Relaxed structures from a DFT study of gaseous SiH(NMe2); name: (dimethylamido)hydridosilicon

They can include metastable forms and fragments. An ion may have rearranged or come apart. Learned potentials proposed many of the starting structures.

The neutral form of SiH(NMe2) (2 C, 7 H, 1 N and 1 Si atoms, singlet), relaxed in ωB97X-D3(BJ):
11
pbc="F F F"
Si 0.472 1.649 -1.201
H 1.374 2.266 -0.134
C 0.477 -0.06 1.075
N 0.048 0.281 -0.273
C -0.854 -0.721 -0.829
H 0.999 -1.024 1.082
H -0.387 -0.143 1.745
H 1.148 0.707 1.457
H -1.753 -0.82 -0.21
H -1.156 -0.434 -1.837
H -0.365 -1.701 -0.875

The cation of SiH(NMe2) (2 C, 7 H, 1 N and 1 Si atoms, charge +1, doublet), relaxed in ωB97X-D3(BJ):
11
pbc="F F F"
Si 0.257 -1.921 0.376
H 1.693 -2.304 0.5
C -1.425 0.19 -0.087
N -0.061 -0.344 0.064
C 1.01 0.659 -0.09
H -2.164 -0.603 0.039
H -1.532 0.626 -1.081
H -1.594 0.96 0.668
H 0.943 1.1 -1.086
H 0.881 1.435 0.666
H 1.992 0.2 0.032

The anion of SiH(NMe2) (2 C, 7 H, 1 N and 1 Si atoms, charge -1, doublet), relaxed in ωB97X-D3(BJ):
11
pbc="F F F"
Si 0.271 1.804 -1.107
H 1.295 2.356 -0.092
C 0.508 -0.088 1.037
N 0.178 0.174 -0.336
C -0.807 -0.747 -0.834
H 0.851 -1.129 1.176
H -0.355 0.058 1.718
H 1.304 0.583 1.362
H -1.759 -0.701 -0.267
H -1.035 -0.519 -1.879
H -0.45 -1.79 -0.779
